Relaxed crystal structures

CaHf4Se8 (R-3m), relaxed in r2SCAN+rVV10:
{"group": "R-3m", "cell": {"a": 7.48, "c": 20.414}, "sites": [["Ca", "3a", 0, 0, 0], ["Hf", "3b", 0, 0, 0.5], ["Hf", "9d", 0.5, 0, 0.5], ["Se", "6c", 0, 0, 0.2437], ["Se", "18h", 0.1634, 0.8366, 0.5782]]}

TlCuHfSe3 (Cmcm), relaxed in r2SCANh:
{"group": "Cmcm", "cell": {"a": 3.85, "b": 14.683, "c": 10.147}, "sites": [["Tl", "4c", 0, 0.2525, 0.25], ["Cu", "4c", 0, 0.5381, 0.25], ["Hf", "4a", 0, 0, 0], ["Se", "4c", 0, 0.9359, 0.25], ["Se", "8f", 0, 0.376, 0.5483]]}

TlCuHfSe3 (Pnma), relaxed in r2SCAN+rVV10:
{"group": "Pnma", "cell": {"a": 14.719, "b": 3.846, "c": 10.24}, "sites": [["Tl", "4c", 0.2322, 0.25, 0.0313], ["Cu", "4c", 0.4887, 0.25, 0.5914], ["Hf", "4c", 0.015, 0.25, 0.3256], ["Se", "4c", 0.0915, 0.25, 0.569], ["Se", "4c", 0.3685, 0.25, 0.7554], ["Se", "4c", 0.4089, 0.25, 0.3764]]}
